Relaxed structures from a DFT study of a free-standing (100) film of 6 cation layers cut from monoclinic (P21/c) ZrO2; with 2 H2O taken up on each face per 28 Å² cell

They can include metastable forms, forms that only their symmetry keeps from distorting, and reference structures, such as a clean host or a free molecule. Many lattices were held, and may come from another functional. Learned potentials proposed many of the starting structures, and made any amorphous part.

A film (8 H, 28 O and 12 Zr atoms), relaxed in r2SCAN+rVV10:
48
Lattice="5.2336 0 0 0 5.2913 0 0 0 31.4" pbc="T T F"
H 3.328 5.194 7.014
H 3.875 1.984 7.545
O 3.574 0.442 7.771
O 4.056 2.941 7.787
H 0.035 0.666 8.005
H 3.129 3.289 8.005
O 0.769 1.118 8.481
O 1.732 3.797 8.516
Zr 2.379 0.229 9.497
Zr 0.243 2.951 9.498
O 3.854 1.546 10.383
O 3.96 4.204 10.354
O 1.334 1.706 10.862
O 1.254 4.346 10.946
Zr 4.998 0.342 11.768
Zr 2.83 2.967 11.764
O 4.404 2.144 12.797
O 3.441 4.778 12.791
O 0.824 0.297 13.539
O 1.79 2.93 13.54
Zr 0.216 2.097 14.571
Zr 2.393 4.742 14.565
O 3.878 0.741 15.436
O 3.965 3.388 15.434
O 1.349 0.866 15.963
O 1.261 3.514 15.962
Zr 2.833 2.158 16.826
Zr 5.011 4.804 16.833
O 4.408 1.329 17.856
O 3.442 3.961 17.858
O 1.787 2.117 18.6
O 0.823 4.774 18.608
Zr 0.213 1.299 19.633
Zr 2.381 3.922 19.629
O 3.951 2.561 20.536
O 3.869 5.212 20.451
O 1.343 0.064 21.043
O 1.238 2.722 21.015
Zr 2.859 1.316 21.9
Zr 4.996 4.04 21.9
O 4.349 0.47 22.882
O 3.386 3.149 22.917
H 0.514 0.976 23.394
H 2.653 3.6 23.394
O 1.44 1.324 23.611
O 0.955 3.822 23.628
H 1.258 2.281 23.852
H 0.706 4.357 24.386

A film (8 H, 28 O and 12 Zr atoms), relaxed in r2SCAN+rVV10:
48
Lattice="5.2336 0 0 0 5.2913 0 0 0 31.1" pbc="T T F"
H 3.346 5.195 7
H 3.89 1.982 7.535
O 3.595 0.44 7.757
O 4.07 2.939 7.777
H 0.06 0.668 7.988
H 3.144 3.288 7.992
O 0.792 1.122 8.463
O 1.747 3.801 8.498
Zr 2.398 0.229 9.483
Zr 0.261 2.952 9.483
O 3.98 4.203 10.342
O 3.876 1.544 10.371
O 1.354 1.706 10.847
O 1.275 4.345 10.932
Zr 5.02 0.341 11.757
Zr 2.851 2.966 11.752
O 4.424 2.141 12.787
O 3.467 4.775 12.781
O 0.851 0.298 13.529
O 1.811 2.931 13.528
Zr 0.239 2.097 14.561
Zr 2.421 4.742 14.555
O 3.902 0.741 15.426
O 3.99 3.388 15.428
O 1.373 0.866 15.955
O 1.288 3.513 15.951
Zr 2.852 2.158 16.822
Zr 5.043 4.804 16.823
O 4.43 1.326 17.847
O 3.465 3.972 17.848
O 1.815 2.121 18.597
O 0.844 4.766 18.599
Zr 0.228 1.295 19.622
Zr 2.435 3.94 19.622
O 3.993 2.577 20.506
O 3.901 5.223 20.506
O 1.375 0.072 21.008
O 1.285 2.718 21.007
Zr 2.819 1.382 21.901
Zr 5.072 4.028 21.899
O 4.499 0.616 22.85
O 3.391 3.262 22.848
H 0.081 0.991 23.292
H 2.577 3.638 23.293
O 1.641 1.271 23.588
O 1.013 3.915 23.589
H 1.555 2.094 24.093
H 1.092 4.734 24.1

A film (8 H, 28 O and 12 Zr atoms), relaxed in r2SCAN+rVV10:
48
Lattice="5.2336 0 0 0 5.2913 0 0 0 30.8" pbc="T T F"
H 4.158 2.169 6.993
H 3.694 4.815 6.993
O 3.612 0.345 7.5
O 4.24 2.991 7.5
H 5.175 0.625 7.796
H 2.677 3.27 7.796
O 0.755 1.001 8.241
O 1.863 3.647 8.24
Zr 2.437 0.237 9.189
Zr 0.182 2.883 9.189
O 3.881 1.548 10.082
O 3.972 4.194 10.081
O 1.355 1.686 10.583
O 1.264 4.331 10.584
Zr 5.031 0.323 11.467
Zr 2.822 2.969 11.467
O 4.414 2.14 12.491
O 3.44 4.785 12.491
O 0.825 0.282 13.243
O 1.794 2.928 13.242
Zr 0.213 2.094 14.267
Zr 2.407 4.739 14.267
O 3.884 0.74 15.137
O 3.97 3.386 15.136
O 1.355 0.863 15.661
O 1.266 3.509 15.662
Zr 2.83 2.156 16.531
Zr 5.024 4.802 16.531
O 4.412 1.327 17.554
O 3.443 3.973 17.555
O 1.797 2.119 18.307
O 0.823 4.764 18.308
Zr 0.206 1.296 19.33
Zr 2.415 3.941 19.33
O 3.973 2.579 20.213
O 3.88 5.225 20.214
O 1.355 0.073 20.716
O 1.266 2.719 20.716
Zr 2.799 1.384 21.608
Zr 5.054 4.03 21.608
O 4.481 0.619 22.556
O 3.373 3.265 22.556
H 0.061 0.994 23.002
H 2.559 3.64 23.001
O 1.627 1.271 23.298
O 0.994 3.916 23.298
H 1.544 2.092 23.806
H 1.076 4.737 23.807

A film (8 H, 28 O and 12 Zr atoms), relaxed in r2SCAN+rVV10:
48
Lattice="5.2336 0 0 0 5.2913 0 0 0 30.7" pbc="T T F"
H 4.159 2.186 7.016
H 3.695 4.83 7.018
O 3.612 0.361 7.525
O 4.241 3.007 7.525
H 5.175 0.639 7.822
H 2.677 3.285 7.821
O 0.755 1.015 8.267
O 1.863 3.661 8.266
Zr 2.437 0.251 9.214
Zr 0.182 2.896 9.214
O 3.882 1.561 10.107
O 3.972 4.207 10.107
O 1.356 1.701 10.609
O 1.265 4.347 10.609
Zr 5.032 0.338 11.494
Zr 2.823 2.984 11.493
O 4.415 2.159 12.516
O 3.441 4.804 12.516
O 0.826 0.303 13.27
O 1.796 2.949 13.269
Zr 0.214 2.119 14.293
Zr 2.409 4.765 14.293
O 3.884 0.766 15.163
O 3.972 3.412 15.163
O 1.355 0.889 15.687
O 1.268 3.535 15.687
Zr 2.829 2.182 16.557
Zr 5.028 4.827 16.557
O 4.423 1.364 17.576
O 3.434 4.01 17.577
O 1.808 2.132 18.336
O 0.813 4.778 18.337
Zr 0.196 1.31 19.356
Zr 2.425 3.955 19.357
O 3.984 2.639 20.248
O 3.87 5.285 20.248
O 1.351 0.051 20.735
O 1.269 2.697 20.734
Zr 2.769 1.368 21.624
Zr 5.084 4.013 21.625
O 4.52 0.627 22.538
O 3.331 3.275 22.535
H 4.767 0.809 23.448
O 1.9 1.177 23.422
H 3.06 3.469 23.436
O 0.722 3.822 23.422
H 1.597 0.289 23.683
H 1.017 2.931 23.684

A film (8 H, 28 O and 12 Zr atoms), relaxed in r2SCAN+rVV10:
48
Lattice="5.2336 0 0 0 5.2913 0 0 0 30.7" pbc="T T F"
H 3.625 1.338 7.015
H 4.21 3.986 7.014
O 3.328 0.449 7.28
H 0.437 0.809 7.264
O 4.503 3.096 7.279
H 2.172 3.448 7.27
O 0.703 1 8.168
O 1.896 3.644 8.17
Zr 2.456 0.262 9.078
Zr 0.141 2.908 9.077
O 3.872 1.581 9.966
O 3.956 4.227 9.967
O 1.353 1.639 10.455
O 1.24 4.285 10.454
Zr 5.027 0.324 11.345
Zr 2.798 2.97 11.345
O 4.411 2.146 12.365
O 3.413 4.792 12.366
O 0.798 0.266 13.126
O 1.789 2.912 13.125
Zr 0.193 2.092 14.145
Zr 2.393 4.738 14.145
O 3.867 0.742 15.014
O 3.953 3.388 15.015
O 1.339 0.863 15.539
O 1.248 3.509 15.539
Zr 2.811 2.159 16.409
Zr 5.008 4.805 16.409
O 4.397 1.333 17.43
O 3.424 3.978 17.431
O 1.782 2.123 18.186
O 0.805 4.768 18.186
Zr 0.188 1.302 19.207
Zr 2.399 3.948 19.207
O 3.958 2.586 20.09
O 3.865 5.232 20.091
O 1.34 0.081 20.593
O 1.25 2.726 20.594
Zr 2.785 1.392 21.485
Zr 5.04 4.038 21.485
O 4.469 0.63 22.431
O 3.359 3.274 22.433
H 0.048 1.005 22.878
H 2.545 3.65 22.877
O 1.614 1.282 23.176
O 0.982 3.929 23.174
H 1.534 2.102 23.686
H 1.065 4.75 23.682
